Relaxed structures: Pmmn Ag3Sn(100) on P-3m1 Sc2C(0001)

2 cells of Ag3Sn(100) on 6 of Sc2C(0001), with [010] along [1-100]; the film is strained by −3.5% and −4.4% in the plane and +5.3% along its normal. The learned potential PET-MAD placed the film on the substrate, for up to three pairs of terminations. DFT then relaxed up to 6 Å on each side of the interface, with the rest of the substrate held and the rest of the film rigid, and the same atoms of each slab alone.

The interface (30 Ag, 18 C, 36 Sc and 10 Sn atoms), relaxed in r2SCAN+rVV10:
94
Lattice="0 5.7543 0 -9.9667 0 0 0 0 40.32" pbc="T T F"
Sc -8.291 0.951 7.016
Sc -4.968 0.951 7.016
Sc -1.646 0.951 7.016
Sc -9.952 3.829 7.016
Sc -6.63 3.829 7.016
Sc -3.307 3.829 7.016
C -8.292 2.87 8.18
C -4.97 2.87 8.18
C -1.648 2.87 8.18
C -9.953 5.747 8.18
C -6.631 5.747 8.18
C -3.309 5.747 8.18
Sc -9.951 1.912 9.449
Sc -6.629 1.912 9.449
Sc -3.306 1.912 9.449
Sc -8.29 4.789 9.449
Sc -4.968 4.789 9.449
Sc -1.645 4.789 9.449
Sc -8.306 0.959 12.47
Sc -4.983 0.959 12.47
Sc -1.661 0.959 12.47
Sc -6.645 3.836 12.47
Sc -3.322 3.836 12.47
Sc 0 3.836 12.47
C -6.645 0 13.705
C -3.322 0 13.705
C 0 0 13.705
C -8.306 2.877 13.705
C -4.983 2.877 13.705
C -1.661 2.877 13.705
Sc -6.645 1.918 14.939
Sc -3.322 1.918 14.939
Sc 0 1.918 14.939
Sc -8.306 4.795 14.939
Sc -4.983 4.795 14.939
Sc -1.661 4.795 14.939
Sc -8.327 0.969 18.091
Sc -5.012 0.967 18.091
Sc -1.675 0.967 18.093
Sc -6.663 3.846 18.097
Sc -3.343 3.833 18.096
Sc -0.026 3.846 18.097
C -6.656 0.011 19.343
C -3.345 0.004 19.316
C -0.032 0.01 19.343
C -8.328 2.888 19.305
C -5.025 2.879 19.343
C -1.663 2.877 19.345
Sc -9.955 1.923 20.537
Sc -6.696 1.921 20.539
Sc -3.346 1.921 20.5
Sc -8.33 4.823 20.505
Sc -4.971 4.8 20.533
Sc -1.717 4.8 20.537
Ag -8.306 0.615 23.028
Sn -3.318 3.512 23.014
Ag -3.318 0.511 23.058
Sn -8.303 3.361 23.093
Ag -5.678 1.978 23.229
Ag -0.943 1.985 23.246
Ag -5.922 4.895 23.236
Ag -0.703 4.9 23.22
Ag -9.048 2.013 25.62
Ag -4.018 2.001 25.648
Ag -9.006 4.875 25.646
Ag -4.06 4.856 25.598
Sn -6.533 0.572 25.744
Ag -6.522 3.42 25.707
Ag -1.543 3.453 25.7
Sn -1.55 0.544 25.752
Ag -8.243 0.56 28.205
Ag -3.259 0.56 28.205
Ag -5.728 1.995 28.204
Ag -0.745 1.995 28.204
Sn -8.238 3.438 28.204
Sn -3.254 3.438 28.204
Ag -5.728 4.88 28.205
Ag -0.744 4.88 28.205
Sn -6.537 0.565 30.685
Sn -1.553 0.565 30.685
Ag -9.042 2.029 30.737
Ag -4.059 2.029 30.737
Ag -6.565 3.442 30.724
Ag -1.582 3.442 30.724
Ag -9.042 4.854 30.739
Ag -4.059 4.854 30.739
Ag -8.259 0.564 33.225
Ag -3.276 0.564 33.225
Ag -5.751 2.004 33.17
Ag -0.768 2.004 33.17
Ag -5.752 4.876 33.172
Ag -0.769 4.876 33.172
Sn -8.256 3.441 33.427
Sn -3.273 3.441 33.427

The strained slab of Pmmn Ag3Sn(100) alone (30 Ag and 10 Sn atoms), relaxed in r2SCAN+rVV10:
40
Lattice="0 5.7543 0 -9.9667 0 0 0 0 24" pbc="T T F"
Ag -8.259 0.55 6.946
Ag -3.276 0.55 6.945
Sn -8.255 3.427 6.863
Sn -3.272 3.427 6.863
Ag -5.753 1.991 6.998
Ag -0.769 1.992 6.998
Ag -5.753 4.862 6.997
Ag -0.77 4.862 6.997
Sn -6.538 0.548 9.507
Sn -1.554 0.548 9.507
Ag -9.042 2.001 9.475
Ag -4.059 2.001 9.473
Ag -6.543 3.425 9.49
Ag -1.559 3.426 9.49
Ag -9.042 4.85 9.472
Ag -4.059 4.85 9.473
Ag -8.245 0.546 12
Ag -3.261 0.546 12
Ag -5.73 1.981 11.999
Ag -0.747 1.981 11.999
Sn -8.24 3.424 11.999
Sn -3.256 3.424 11.999
Ag -5.73 4.866 11.999
Ag -0.746 4.866 11.999
Sn -6.539 0.551 14.479
Sn -1.555 0.551 14.479
Ag -9.044 2.015 14.531
Ag -4.061 2.015 14.531
Ag -6.567 3.428 14.519
Ag -1.584 3.428 14.519
Ag -9.044 4.841 14.534
Ag -4.061 4.841 14.534
Ag -8.261 0.55 17.02
Ag -3.278 0.55 17.02
Ag -5.753 1.99 16.965
Ag -0.77 1.99 16.965
Ag -5.754 4.862 16.966
Ag -0.771 4.862 16.966
Sn -8.258 3.427 17.222
Sn -3.275 3.427 17.222
